Relaxed structures from a DFT study of the intrinsic stacking fault on (111) in a random diamond-cubic Ge0.833Sn0.167 alloy

They can include metastable forms and reference structures, such as a clean host or a free molecule. Learned potentials proposed many of the starting structures, and made any amorphous part.

The alloy (Ge120Sn24), relaxed in r2SCAN:
144
Lattice="12.3676 -7.1404 0 0 14.2808 0 2.0613 1.1901 20.2295" pbc="T T T"
Ge 6.178 8.178 0.345
Ge 3.892 11.949 0.324
Ge 10.364 1.244 0.387
Ge 6.176 1.262 0.38
Ge 8.271 4.729 0.357
Ge 12.376 4.739 0.407
Sn 4.137 4.76 0.414
Ge 10.327 8.188 0.42
Ge 2.069 8.386 0.405
Sn 8.295 -2.272 0.509
Ge 2 1.188 0.452
Ge 0.126 4.828 0.491
Ge 6.19 1.359 2.841
Ge 8.172 4.697 2.838
Ge 10.33 1.216 2.872
Ge 12.422 4.703 2.894
Ge 2.019 8.278 2.92
Ge 10.375 8.397 2.888
Sn 3.97 11.859 2.904
Ge 12.442 -2.35 2.983
Ge 2.031 1.211 2.954
Ge 4.099 4.73 3.043
Sn 6.207 8.248 2.96
Ge 8.457 -2.376 3.09
Ge 8.271 2.39 3.648
Sn 6.263 -1.103 3.689
Ge 12.367 2.365 3.746
Ge 12.389 -4.727 3.759
Ge 10.434 -1.106 3.776
Ge 4.103 2.37 3.787
Ge 6.188 5.766 3.842
Ge 2.098 5.949 3.799
Sn 10.278 5.93 3.782
Ge 4.005 9.424 3.809
Ge 8.385 9.542 3.789
Ge 1.92 13.158 3.849
Ge 12.359 -4.89 6.268
Ge 10.387 -1.062 6.252
Ge 4.069 2.405 6.309
Sn 8.245 2.424 6.319
Ge 12.398 2.398 6.274
Ge 6.21 5.915 6.325
Ge 2.205 6.005 6.287
Ge 8.3 9.381 6.27
Ge 4.097 9.502 6.272
Sn 6.002 -1.133 6.431
Ge 10.296 5.919 6.42
Ge 1.959 13.066 6.352
Ge 2.081 8.349 7.033
Ge 6.162 8.309 6.995
Sn 12.441 -2.401 7.141
Ge 2.063 1.154 7.118
Ge 4.177 4.757 7.148
Sn 8.331 -2.417 7.2
Ge 10.422 1.203 7.211
Ge 12.316 4.737 7.181
Ge 10.327 8.255 7.154
Ge 3.924 11.794 7.206
Ge 6.056 1.311 7.297
Ge 8.245 4.884 7.258
Ge 2.164 1.138 9.611
Sn 6.167 8.345 9.646
Ge 10.24 8.277 9.644
Ge 10.291 1.211 9.73
Ge 4.237 4.623 9.66
Ge 8.251 4.757 9.742
Ge 12.299 4.815 9.679
Sn 2.017 8.452 9.658
Ge 4.088 11.921 9.705
Ge 12.262 -2.362 9.759
Ge 8.266 -2.342 9.833
Ge 6.195 1.188 9.772
Ge 2.031 13.087 10.427
Ge 6.149 -1.19 10.543
Ge 4.153 2.302 10.548
Ge 8.241 2.395 10.486
Ge 8.325 9.565 10.495
Sn 12.384 -4.837 10.576
Ge 10.294 -1.151 10.589
Ge 12.239 2.502 10.552
Sn 2.116 5.85 10.613
Ge 6.197 5.865 10.568
Ge 10.26 5.98 10.551
Ge 4.105 9.649 10.637
Ge 8.259 2.506 12.942
Ge 10.354 -1.289 13.04
Ge 6.054 -1.222 13.043
Ge 4.148 2.37 13.04
Ge 12.333 2.484 13.008
Ge 6.168 5.945 13.051
Ge 10.28 6.004 13.058
Ge 4.038 9.473 13.104
Sn 8.227 9.494 13.108
Sn 2.018 13.107 13.058
Ge 12.434 -4.783 13.199
Ge 2.195 5.854 13.223
Ge 6.178 3.602 13.75
Ge 10.303 3.643 13.774
Ge 10.424 -3.587 13.933
Sn 8.243 0.029 13.855
Sn 12.405 0.03 13.945
Ge 4.147 0.058 13.93
Ge 6.007 10.724 13.897
Ge 2.145 3.497 13.971
Ge 8.21 7.017 13.961
Ge 4.168 7.117 13.961
Ge 12.261 7.176 14.011
Ge 2.011 10.63 13.954
Ge 6.033 10.666 16.349
Ge 10.459 -3.645 16.381
Ge 4.016 -0.084 16.41
Ge 2.101 3.526 16.43
Sn 10.347 3.605 16.404
Sn 6.147 3.714 16.375
Ge 2.024 10.664 16.448
Ge 8.368 0.043 16.465
Ge 12.379 7.136 16.488
Ge 4.088 7.168 16.465
Ge 8.248 7.21 16.453
Ge 12.407 -0.006 16.569
Sn 8.26 -2.46 17.125
Ge 12.448 -2.416 17.15
Ge 6.143 8.347 17.237
Ge 4.038 11.843 17.223
Sn 6.158 1.127 17.335
Ge 2.051 1.181 17.299
Ge 3.986 4.84 17.321
Ge 12.48 4.815 17.334
Ge 8.27 4.912 17.313
Ge 2.07 8.342 17.334
Ge 10.349 8.317 17.265
Ge 10.368 1.149 17.37
Sn 12.518 -2.452 19.749
Ge 8.334 4.758 19.746
Ge 6.141 8.408 19.723
Ge 4.02 11.896 19.713
Ge 10.327 1.355 19.829
Ge 4.062 4.714 19.803
Ge 12.416 4.787 19.821
Ge 10.319 8.273 19.761
Ge 2.114 8.358 19.825
Ge 2.077 15.401 19.813
Ge 6.142 1.241 19.933
Sn 8.12 11.869 19.865

The alloy (Ge120Sn24), relaxed in r2SCAN:
144
Lattice="12.3676 -7.1404 0 0 14.2808 0 -2.0613 1.1901 20.2268" pbc="T T T"
Ge 6.18 8.178 0.342
Ge 1.995 1.197 0.445
Ge 10.363 1.234 0.4
Ge 6.165 1.265 0.372
Ge 8.268 4.737 0.36
Sn 4.132 4.758 0.423
Ge 10.325 8.192 0.437
Ge 2.069 8.376 0.399
Ge -0.001 11.883 0.389
Ge 3.887 11.941 0.368
Sn 8.306 -2.278 0.521
Ge 0.122 4.825 0.459
Ge 6.175 1.369 2.825
Ge 8.166 4.708 2.841
Ge 10.376 -5.884 2.916
Ge 2.024 1.231 2.945
Ge 10.338 1.2 2.892
Ge 0.074 4.781 2.937
Ge 2.026 8.26 2.909
Ge 0.046 11.853 2.866
Sn 6.212 8.24 2.954
Sn 3.964 11.849 2.959
Ge 8.473 -2.389 3.106
Ge 4.088 4.728 3.056
Ge 8.261 2.393 3.614
Sn 6.28 -1.093 3.66
Ge 0.023 9.517 3.707
Ge 8.375 -4.754 3.819
Ge 10.469 -1.141 3.799
Ge 0.025 2.438 3.766
Ge 4.092 2.371 3.812
Ge 2.069 5.93 3.797
Sn 10.28 5.924 3.801
Ge 4.01 9.387 3.825
Ge 1.893 13.186 3.821
Ge 6.174 5.769 3.853
Ge 0.061 9.557 6.214
Ge 10.543 -1.158 6.292
Ge -0.003 2.396 6.287
Sn 8.257 2.429 6.268
Ge 2.085 5.922 6.292
Ge 6.177 5.887 6.34
Ge 4.088 9.349 6.291
Ge 8.289 9.36 6.309
Ge 1.838 13.17 6.308
Sn 6.137 -1.057 6.399
Ge 4.05 2.408 6.351
Ge 10.294 5.943 6.448
Ge 10.46 1.187 7.033
Ge 2.019 8.27 7.04
Ge 10.375 -5.977 7.149
Ge 6.172 8.247 7.102
Sn 8.404 -2.428 7.182
Ge 2.005 1.212 7.177
Ge 0.114 4.719 7.153
Ge 4.109 4.774 7.165
Ge 8.23 4.876 7.237
Sn 3.913 11.82 7.2
Ge -0.059 11.87 7.193
Ge 6.078 1.362 7.31
Ge 10.427 -5.992 9.632
Ge 6.108 8.268 9.609
Ge 2.084 1.156 9.703
Sn 10.289 1.317 9.655
Ge 0.13 4.618 9.662
Ge 4.128 4.742 9.686
Ge 8.178 4.85 9.712
Sn 2.025 8.338 9.676
Ge 0.01 11.935 9.706
Ge 4.077 -2.353 9.829
Ge 8.164 -2.363 9.787
Ge 6.125 1.256 9.79
Ge 10.302 5.951 10.426
Ge 6.147 -1.154 10.538
Ge 0.061 2.293 10.531
Ge 4.076 2.407 10.507
Ge 8.126 2.514 10.538
Ge 6.119 5.982 10.545
Ge 4.197 9.556 10.485
Sn 10.381 -1.283 10.624
Ge 2.088 5.853 10.563
Sn 8.253 9.433 10.57
Ge 2.022 13.105 10.591
Ge -0.015 9.669 10.656
Ge 6.221 -1.294 13
Ge 0.044 2.365 13.031
Ge 4.112 2.516 12.957
Ge 8.221 2.486 12.997
Ge 2.055 5.939 13.05
Ge 6.148 6.003 13.054
Sn 10.278 5.966 13.058
Ge -0.079 9.485 13.118
Sn 4.11 9.492 13.1
Ge 1.932 13.073 13.08
Ge 8.307 -4.79 13.194
Ge 10.452 -1.283 13.229
Ge 2.05 3.607 13.777
Ge 6.18 3.639 13.76
Ge 6.301 -3.583 13.924
Ge 10.397 -3.649 13.949
Sn 4.132 0.034 13.859
Sn 8.277 0.024 13.922
Ge 1.897 10.728 13.904
Ge 0.025 0.066 13.951
Ge 10.26 3.494 13.963
Ge 4.089 7.019 13.966
Ge 0.058 7.123 13.957
Ge 8.142 7.168 14.001
Ge 6.333 -3.642 16.373
Ge 10.35 -3.617 16.412
Sn 6.224 3.601 16.395
Sn 2.025 3.711 16.395
Ge 1.918 10.667 16.357
Ge -0.109 14.2 16.424
Ge 4.251 0.045 16.47
Ge 10.27 3.526 16.454
Ge 8.257 7.132 16.482
Ge -0.028 7.171 16.459
Ge 4.127 7.212 16.454
Ge 8.281 -0.009 16.553
Ge 8.325 -2.42 17.132
Sn 4.138 11.825 17.139
Ge 2.022 8.347 17.239
Ge -0.081 11.843 17.23
Sn 2.035 1.119 17.345
Ge 10.312 1.199 17.32
Ge -0.14 4.843 17.311
Ge 8.351 4.811 17.335
Ge 4.15 4.915 17.313
Ge 6.23 8.32 17.259
Ge 10.289 8.326 17.298
Ge 6.247 1.148 17.375
Sn 8.391 -2.46 19.731
Ge 4.208 4.763 19.745
Ge 2.019 8.404 19.722
Ge -0.102 11.894 19.721
Ge 6.201 1.351 19.837
Ge -0.062 4.717 19.786
Ge 8.282 4.781 19.823
Ge 6.199 8.277 19.757
Ge 10.313 8.267 19.81
Ge -2.015 8.356 19.81
Ge 2.011 1.231 19.944
Sn 3.994 11.875 19.882

The alloy (Ge120Sn24), relaxed in r2SCAN:
144
Lattice="12.3676 -7.1404 0 0 14.2808 0 0 -2.3801 20.2304" pbc="T T T"
Ge 3.897 11.944 0.346
Ge 1.998 1.187 0.434
Ge 10.369 1.237 0.396
Ge 6.172 1.251 0.372
Ge 8.269 4.727 0.35
Sn 4.131 4.758 0.416
Ge 6.171 8.185 0.368
Ge 2.067 8.391 0.39
Ge 0.007 11.874 0.413
Sn 8.295 -2.261 0.471
Ge 0.117 4.832 0.469
Ge 10.324 8.192 0.455
Ge 6.186 1.344 2.83
Ge 8.172 4.698 2.824
Ge 10.375 -5.866 2.938
Sn 3.979 -2.425 2.933
Ge 2.035 1.217 2.926
Ge 10.337 1.203 2.889
Ge 2.014 8.29 2.896
Ge 0.059 11.837 2.903
Ge 8.451 -2.35 3.042
Ge 4.087 4.737 3.046
Ge 0.061 4.804 2.952
Sn 6.193 8.269 2.991
Ge 8.267 2.383 3.612
Sn 6.274 -1.107 3.729
Ge 0.056 2.446 3.747
Ge 8.368 -4.681 3.785
Ge 1.925 -1.108 3.834
Ge 10.421 -1.127 3.804
Ge 4.102 2.363 3.766
Ge 6.189 5.771 3.821
Sn 10.28 5.919 3.784
Ge 2.07 5.973 3.762
Ge 0.01 9.492 3.766
Ge 3.97 9.422 3.857
Ge 2.09 5.996 6.243
Ge 8.287 -4.65 6.261
Ge 1.969 -1.171 6.332
Ge 10.401 -1.186 6.308
Sn 8.249 2.346 6.264
Ge 0.143 2.435 6.254
Ge 4.091 2.358 6.282
Ge 6.194 5.833 6.297
Ge 0.021 9.481 6.306
Ge 3.939 9.533 6.331
Ge 10.304 5.836 6.418
Sn 6.139 -1.192 6.492
Ge 4.086 4.732 7.014
Ge 0.091 4.783 7.013
Ge 2.096 1.179 7.149
Sn 6.146 8.357 7.147
Sn 10.374 -5.933 7.167
Ge 3.935 -2.443 7.217
Ge 8.39 -2.376 7.229
Ge 10.399 1.134 7.175
Ge 8.234 4.781 7.214
Ge 2.017 8.29 7.184
Ge 0.002 11.836 7.154
Ge 6.073 1.292 7.284
Sn 12.345 -2.261 9.642
Ge 0.11 11.827 9.635
Ge 4.115 -2.436 9.721
Ge 8.247 -2.367 9.739
Ge 2.176 1.054 9.663
Ge 10.262 1.249 9.67
Ge 8.16 4.71 9.682
Sn 4.094 4.766 9.658
Ge 2.061 8.362 9.698
Ge 10.207 -5.921 9.78
Ge 6.174 1.199 9.758
Ge 6.177 8.377 9.801
Ge 6.164 -1.191 10.443
Ge 12.357 2.361 10.439
Ge 2.103 -1.278 10.533
Ge 10.196 -1.067 10.543
Ge 8.205 2.403 10.548
Ge 6.245 6.007 10.495
Ge 8.219 -4.729 10.584
Sn 0.063 2.286 10.626
Ge 4.126 2.295 10.593
Sn 10.324 5.873 10.574
Ge 2.047 6.089 10.635
Ge 4.09 9.514 10.579
Ge 6.188 -1.071 12.912
Ge 8.281 -4.867 13.035
Ge 2.096 -1.2 13.029
Ge 10.28 -1.085 13.001
Ge 4.104 2.376 13.069
Ge 8.225 2.43 13.055
Sn 12.332 2.39 13.067
Ge 1.977 5.911 13.104
Sn 6.16 5.934 13.108
Ge 3.995 9.489 13.07
Ge 0.14 2.287 13.232
Ge 10.375 5.928 13.197
Ge 4.121 0.03 13.751
Ge 8.238 0.067 13.754
Sn 6.185 -3.536 13.859
Sn 10.339 -3.543 13.933
Ge 8.363 7.12 13.933
Ge 3.944 7.155 13.911
Ge 2.086 10.775 13.937
Ge 0.091 -0.074 13.964
Ge 12.32 -0.08 13.964
Ge 6.154 3.452 13.958
Ge 2.108 3.557 13.969
Ge 10.204 3.606 14.012
Ge 0.042 -0.047 16.425
Sn 8.284 0.037 16.388
Sn 4.088 0.139 16.376
Ge 3.971 7.097 16.359
Ge 8.396 7.063 16.379
Ge 1.951 10.631 16.415
Ge 6.31 -3.522 16.467
Ge 12.332 -0.045 16.454
Ge 2.03 3.604 16.469
Ge 6.19 3.641 16.454
Ge 10.315 3.566 16.493
Ge 10.345 -3.578 16.56
Ge 10.386 -5.992 17.141
Sn 6.198 8.252 17.122
Ge 4.085 4.777 17.244
Ge 1.978 8.277 17.229
Sn 4.096 -2.45 17.337
Ge 10.415 1.24 17.335
Ge 1.925 1.27 17.314
Ge 6.208 1.339 17.312
Ge 8.287 4.749 17.278
Ge 0.006 4.771 17.329
Ge 12.35 4.75 17.308
Ge 8.311 -2.415 17.361
Sn 10.454 -6.033 19.74
Ge 6.267 1.183 19.748
Ge 4.081 4.836 19.73
Ge 1.961 8.331 19.717
Ge 8.269 -2.206 19.815
Ge 1.996 1.144 19.794
Ge 10.352 1.21 19.825
Ge 8.254 4.707 19.78
Ge 0.049 4.788 19.815
Ge 0.005 11.828 19.825
Ge 4.077 -2.34 19.932
Sn 6.054 8.297 19.862

The alloy (Ge120Sn24), relaxed in r2SCAN:
144
Lattice="12.3676 -7.1404 0 0 14.2808 0 -2.0613 1.1901 20.2262" pbc="T T T"
Ge 2.007 1.187 0.444
Ge 10.362 1.24 0.4
Ge 6.168 1.271 0.384
Ge 8.274 4.737 0.365
Sn 4.131 4.754 0.423
Ge 6.165 8.177 0.356
Ge 10.328 8.19 0.432
Ge 2.057 8.376 0.394
Ge 0.009 11.885 0.412
Ge 3.893 11.942 0.363
Sn 8.294 -2.283 0.533
Ge 0.102 4.826 0.478
Ge 6.177 1.376 2.842
Ge 8.176 4.708 2.846
Ge 10.377 -5.883 2.906
Ge 2.039 1.221 2.939
Ge 10.329 1.212 2.887
Ge 1.998 8.265 2.902
Ge 0.062 11.858 2.895
Ge 0.038 4.788 2.966
Sn 6.174 8.242 2.973
Sn 3.965 11.852 2.951
Ge 8.438 -2.394 3.117
Ge 4.078 4.727 3.055
Ge 8.27 2.394 3.635
Sn 6.263 -1.085 3.689
Ge 0.043 2.423 3.745
Ge 0.008 9.521 3.732
Ge 8.361 -4.769 3.794
Ge 10.407 -1.116 3.809
Ge 4.091 2.375 3.818
Ge 6.174 5.761 3.834
Ge 2.052 5.933 3.774
Sn 10.292 5.934 3.795
Ge 3.96 9.401 3.831
Ge 1.926 -1.096 3.854
Ge 0.128 2.318 6.229
Ge 2.038 5.927 6.237
Ge 8.301 9.332 6.25
Ge 0.03 9.569 6.23
Ge 10.383 -1.069 6.283
Ge 4.07 2.417 6.337
Sn 8.26 2.464 6.279
Ge 6.167 5.896 6.29
Ge 3.943 9.414 6.278
Ge 2.006 13.105 6.338
Sn 6.159 -1.053 6.422
Ge 10.356 5.947 6.421
Ge 4.083 7.069 7.001
Ge 0.072 7.217 7.006
Sn 10.376 -3.585 7.116
Ge 2.045 3.596 7.122
Ge 8.236 7.018 7.13
Sn 6.142 10.55 7.116
Ge 2.016 10.729 7.139
Ge 0.014 0.021 7.171
Ge 8.382 0.036 7.25
Ge 6.074 3.61 7.207
Ge 10.439 3.613 7.175
Ge 3.954 0.105 7.251
Ge 8.253 6.991 9.618
Sn 4.183 7.137 9.64
Sn 0.093 7.231 9.635
Ge 10.405 -3.678 9.737
Ge 6.099 -3.517 9.735
Ge 0.001 0.009 9.669
Ge 4.034 0.045 9.749
Ge 8.158 0.052 9.719
Ge 2.059 3.542 9.662
Ge 6.175 3.556 9.702
Ge 10.337 3.567 9.662
Ge 2.013 10.813 9.668
Ge 10.326 5.93 10.396
Ge 2.008 -1.15 10.549
Ge 6.112 -1.15 10.473
Ge 4.115 2.411 10.489
Ge 8.256 2.416 10.48
Ge 4.044 9.648 10.468
Sn 10.252 -1.236 10.634
Ge 0.057 2.325 10.551
Ge 2.104 5.855 10.588
Ge 6.292 5.875 10.576
Sn 8.226 9.434 10.587
Ge 0.012 9.664 10.591
Ge 6.219 -1.295 12.965
Ge 4.13 2.52 12.961
Ge 8.238 2.471 12.974
Sn 10.278 5.958 13.047
Ge 0.059 2.368 13.059
Ge 2.057 5.942 13.075
Ge 6.19 5.983 13.085
Ge -0.078 9.479 13.089
Sn 4.069 9.518 13.099
Ge 1.938 13.059 13.064
Ge 8.31 -4.787 13.216
Ge 10.428 -1.278 13.248
Ge 2.066 3.609 13.799
Ge 6.203 3.621 13.778
Ge 6.289 -3.581 13.909
Sn 4.135 0.029 13.852
Sn 8.257 0.024 13.94
Ge 0.031 0.057 13.944
Ge 4.105 7.026 13.948
Ge 1.87 10.73 13.927
Ge 10.401 -3.645 13.964
Ge 10.264 3.485 13.953
Ge 0.048 7.123 13.958
Ge 8.16 7.171 14.025
Ge 6.326 -3.642 16.363
Ge 10.35 -3.615 16.425
Sn 6.237 3.589 16.41
Sn 2.03 3.714 16.414
Ge 4.136 7.217 16.444
Ge 1.904 10.667 16.372
Ge -0.105 14.194 16.42
Ge 4.254 0.038 16.465
Ge 10.274 3.522 16.45
Ge 8.266 7.134 16.499
Ge -0.034 7.17 16.461
Ge 8.268 -0.011 16.566
Ge 8.318 -2.424 17.133
Sn 4.134 11.82 17.136
Ge 2.022 8.341 17.237
Ge -0.085 11.843 17.241
Sn 2.042 1.113 17.34
Ge 10.307 1.195 17.321
Ge -0.141 4.844 17.326
Ge 8.363 4.811 17.342
Ge 4.164 4.918 17.31
Ge 6.232 8.323 17.264
Ge 10.3 8.324 17.304
Ge 6.242 1.14 17.394
Sn 8.381 -2.461 19.732
Ge 4.215 4.765 19.745
Ge 2.014 8.399 19.722
Ge -0.102 11.895 19.728
Ge 10.346 1.212 19.811
Ge -0.07 4.716 19.805
Ge 8.294 4.784 19.83
Ge 6.195 8.279 19.766
Ge 10.322 8.263 19.815
Ge 2.023 1.229 19.937
Ge 6.198 1.348 19.853
Sn 3.993 11.868 19.877

The alloy (Ge120Sn24), relaxed in r2SCAN:
144
Lattice="12.3676 -7.1404 0 0 14.2808 0 0 -2.3801 20.227" pbc="T T T"
Ge 3.898 11.944 0.348
Ge 10.365 1.242 0.393
Ge 6.171 1.262 0.383
Ge 8.271 4.733 0.37
Sn 4.13 4.758 0.424
Ge 6.167 8.174 0.354
Ge 2.06 8.38 0.397
Ge 0.009 11.883 0.409
Sn 8.287 -2.281 0.512
Ge 1.999 1.187 0.452
Ge 0.106 4.822 0.48
Ge 10.327 8.188 0.451
Ge 6.183 1.357 2.838
Ge 10.377 -5.884 2.925
Sn 3.979 -2.431 2.935
Ge 2.031 1.222 2.947
Ge 10.338 1.21 2.879
Ge 8.174 4.704 2.853
Ge 2.006 8.269 2.905
Ge 0.063 11.852 2.897
Ge 0.044 4.785 2.966
Sn 6.182 8.237 2.97
Ge 8.438 -2.394 3.093
Ge 4.084 4.73 3.055
Ge 8.273 2.384 3.619
Sn 6.27 -1.097 3.711
Ge 0.014 9.516 3.745
Ge 8.356 -4.758 3.789
Ge 1.937 -1.103 3.836
Ge 10.406 -1.12 3.787
Ge 0.037 2.429 3.777
Ge 4.097 2.372 3.793
Ge 2.056 5.937 3.767
Sn 10.291 5.928 3.803
Ge 3.976 9.403 3.824
Ge 6.175 5.764 3.855
Ge 8.291 -4.924 6.242
Ge 2.038 5.935 6.226
Ge 2.027 -1.185 6.313
Ge 10.376 -1.076 6.255
Ge 0.119 2.331 6.275
Ge 4.084 2.413 6.297
Sn 8.26 2.453 6.253
Ge 6.164 5.906 6.322
Ge 3.963 9.416 6.27
Ge 0.034 9.56 6.25
Ge 10.35 5.951 6.432
Sn 6.171 -1.071 6.451
Ge 4.064 7.083 7.022
Ge 0.056 7.189 7.006
Ge 0.036 0 7.145
Ge 2.08 3.605 7.092
Ge 8.241 7.059 7.136
Ge 2.045 10.723 7.121
Sn 6.141 -3.744 7.197
Sn 10.344 -3.565 7.158
Ge 3.965 0.114 7.226
Ge 6.082 3.592 7.186
Ge 10.422 3.608 7.162
Ge 8.399 0.037 7.25
Ge 0.116 -0.047 9.618
Sn 12.356 -0.036 9.64
Ge 10.302 3.462 9.635
Ge 2.172 3.594 9.611
Ge 8.191 7.19 9.621
Ge 2.062 10.77 9.642
Ge 8.233 0.014 9.727
Ge 4.095 0.056 9.717
Ge 6.221 3.536 9.674
Sn 4.12 7.151 9.671
Ge 6.132 -3.554 9.844
Ge 10.171 -3.546 9.799
Ge 6.279 5.889 10.445
Ge 2.1 -1.188 10.521
Ge 6.161 -1.132 10.453
Ge 4.163 2.422 10.533
Ge 8.255 2.364 10.529
Sn 10.324 5.928 10.526
Ge 0.024 9.602 10.454
Ge 8.168 -4.791 10.561
Ge 10.187 -1.206 10.576
Sn 0.038 2.386 10.568
Ge 2.064 5.831 10.607
Ge 4.052 9.625 10.605
Ge 6.189 -1.044 12.935
Ge 8.278 -4.898 13.033
Ge 2.1 -1.194 13.037
Ge 10.27 -1.111 13.039
Ge 4.114 2.409 13.046
Ge 8.228 2.435 13.058
Sn 12.341 2.398 13.086
Ge 1.975 5.848 13.1
Sn 6.169 5.929 13.082
Ge 3.979 9.503 13.099
Ge 0.139 2.294 13.204
Ge 10.375 5.944 13.176
Ge 4.118 0.058 13.748
Ge 8.243 0.074 13.782
Sn 6.191 -3.534 13.858
Ge 12.328 -0.096 13.949
Ge 3.934 7.141 13.881
Ge 8.36 7.107 13.945
Sn 10.332 -3.569 13.953
Ge 0.088 -0.063 13.951
Ge 2.107 3.53 13.994
Ge 6.158 3.458 13.965
Ge 10.206 3.618 14.002
Ge 2.084 10.789 13.972
Ge 3.966 7.088 16.339
Ge 0.038 -0.038 16.418
Sn 8.286 0.035 16.411
Ge 12.337 -0.047 16.446
Sn 4.086 0.156 16.376
Ge 8.391 7.057 16.388
Ge 1.953 10.639 16.438
Ge 6.312 -3.521 16.469
Ge 2.024 3.589 16.484
Ge 6.192 3.644 16.458
Ge 10.317 3.576 16.484
Ge 10.338 -3.589 16.575
Sn 6.189 8.251 17.116
Ge 10.379 -5.996 17.151
Ge 4.079 4.774 17.238
Ge 1.981 8.276 17.229
Sn 4.102 -2.435 17.339
Ge 10.422 1.25 17.329
Ge 1.92 1.266 17.331
Ge 6.21 1.348 17.32
Ge 8.288 4.748 17.281
Ge 0.002 4.768 17.329
Ge 12.35 4.762 17.305
Ge 8.308 -2.422 17.382
Sn 10.444 -6.035 19.746
Ge 4.074 4.833 19.722
Ge 1.962 8.326 19.72
Ge 8.263 -2.217 19.841
Ge 1.993 1.142 19.809
Ge 6.27 1.192 19.754
Ge 10.353 1.219 19.822
Ge 8.256 4.706 19.778
Ge 0.042 4.784 19.816
Ge 0.008 11.837 19.818
Ge 4.08 -2.332 19.937
Sn 6.052 8.293 19.858

The alloy (Ge120Sn24), relaxed in r2SCAN:
144
Lattice="12.3676 -7.1404 0 0 14.2808 0 2.0613 1.1901 20.2282" pbc="T T T"
Ge 6.167 8.174 0.347
Ge 2.002 1.19 0.448
Ge 10.364 1.243 0.395
Ge 6.176 1.263 0.381
Ge 8.271 4.729 0.37
Ge 12.379 4.742 0.412
Sn 4.131 4.762 0.431
Ge 10.329 8.192 0.435
Ge 2.057 8.379 0.399
Ge 3.898 11.948 0.354
Sn 8.292 -2.283 0.512
Ge 0.108 4.826 0.487
Ge 6.194 1.364 2.838
Ge 8.175 4.696 2.849
Ge 2.036 1.224 2.944
Ge 10.333 1.214 2.883
Ge 12.433 4.713 2.896
Ge 1.999 8.269 2.909
Ge 10.377 8.4 2.908
Sn 3.976 11.859 2.94
Ge 12.412 -2.351 2.977
Sn 6.183 8.236 2.96
Ge 8.444 -2.4 3.094
Ge 4.083 4.737 3.066
Sn 6.278 -1.095 3.693
Ge 8.276 2.387 3.655
Ge 12.373 2.379 3.747
Ge 12.403 -4.717 3.763
Ge 10.403 -1.115 3.792
Ge 4.107 2.372 3.786
Ge 6.184 5.763 3.847
Ge 2.053 5.941 3.796
Sn 10.287 5.93 3.778
Ge 3.975 9.406 3.804
Ge 8.355 9.513 3.791
Ge 1.931 13.181 3.846
Ge 8.285 9.343 6.248
Ge 3.96 9.415 6.243
Ge 12.479 -4.828 6.253
Ge 10.37 -1.067 6.26
Ge 4.097 2.408 6.286
Ge 12.388 2.425 6.254
Sn 8.266 2.455 6.31
Ge 2.036 5.934 6.268
Ge 6.182 5.903 6.309
Ge 2.011 13.094 6.328
Sn 6.176 -1.071 6.427
Ge 10.338 5.947 6.399
Ge 12.407 0.067 7.032
Ge 4.099 7.088 6.993
Sn 10.347 -3.565 7.119
Ge 2.077 3.568 7.066
Ge 12.365 7.13 7.146
Ge 2.041 10.706 7.11
Ge 3.973 0.105 7.203
Ge 6.072 3.608 7.212
Ge 10.433 3.637 7.204
Ge 8.252 7.042 7.158
Sn 6.129 10.544 7.167
Ge 8.386 0.021 7.286
Ge 2.167 3.438 9.563
Ge 12.344 7.03 9.626
Sn 4.272 7.215 9.619
Ge 2.066 10.753 9.627
Ge 10.178 -3.549 9.744
Ge 4.086 0.007 9.684
Sn 12.248 0.059 9.667
Ge 6.2 3.558 9.71
Ge 10.309 3.625 9.699
Ge 8.295 7.137 9.662
Ge 8.202 0.012 9.773
Ge 6.144 10.727 9.807
Ge 2.044 13.09 10.413
Ge 6.126 -1.168 10.524
Ge 4.167 2.337 10.527
Ge 8.27 2.403 10.471
Ge 12.376 2.548 10.533
Ge 10.306 5.972 10.525
Ge 8.182 9.488 10.481
Sn 12.364 -4.806 10.557
Ge 10.152 -1.243 10.591
Sn 2.108 5.827 10.605
Ge 6.346 5.917 10.558
Ge 4.078 9.645 10.598
Ge 8.264 2.524 12.947
Ge 6.06 -1.209 13.046
Ge 4.163 2.381 13.041
Ge 12.362 2.493 13.01
Ge 10.332 -1.311 13.05
Ge 6.204 5.965 13.057
Ge 10.293 6.008 13.057
Ge 4.017 9.468 13.093
Sn 8.213 9.49 13.113
Sn 2.025 13.091 13.06
Ge 12.447 -4.77 13.198
Ge 2.195 5.842 13.227
Ge 6.187 3.619 13.76
Ge 10.32 3.647 13.774
Ge 10.42 -3.6 13.941
Sn 8.246 0.041 13.872
Sn 12.4 0.024 13.928
Ge 4.15 0.065 13.93
Ge 4.172 7.114 13.949
Ge 5.992 10.725 13.889
Ge 2.157 3.496 13.981
Ge 8.23 7.021 13.988
Ge 12.274 7.183 14.003
Ge 2.019 10.629 13.987
Ge 6.023 10.665 16.344
Ge 10.451 -3.655 16.386
Ge 4.015 -0.082 16.412
Ge 2.103 3.525 16.437
Sn 10.352 3.604 16.408
Sn 6.147 3.719 16.385
Ge 8.366 0.047 16.479
Ge 12.381 7.139 16.486
Ge 4.087 7.166 16.456
Ge 8.256 7.211 16.472
Ge 2.028 10.665 16.472
Ge 12.399 -0.01 16.557
Sn 8.25 -2.463 17.122
Ge 12.439 -2.422 17.14
Ge 6.137 8.345 17.234
Ge 4.041 11.847 17.238
Sn 6.153 1.127 17.341
Ge 2.049 1.18 17.303
Ge 3.982 4.843 17.328
Ge 12.479 4.818 17.342
Ge 8.271 4.911 17.322
Ge 2.063 8.334 17.327
Ge 10.352 8.314 17.282
Ge 10.368 1.146 17.378
Sn 12.508 -2.459 19.738
Ge 6.131 8.402 19.72
Ge 4.024 11.898 19.727
Ge 10.326 1.349 19.838
Ge 4.055 4.718 19.81
Ge 8.33 4.76 19.755
Ge 12.414 4.788 19.83
Ge 10.319 8.272 19.778
Ge 2.102 8.351 19.817
Ge 2.074 15.402 19.817
Ge 6.14 1.237 19.939
Sn 8.111 11.864 19.864
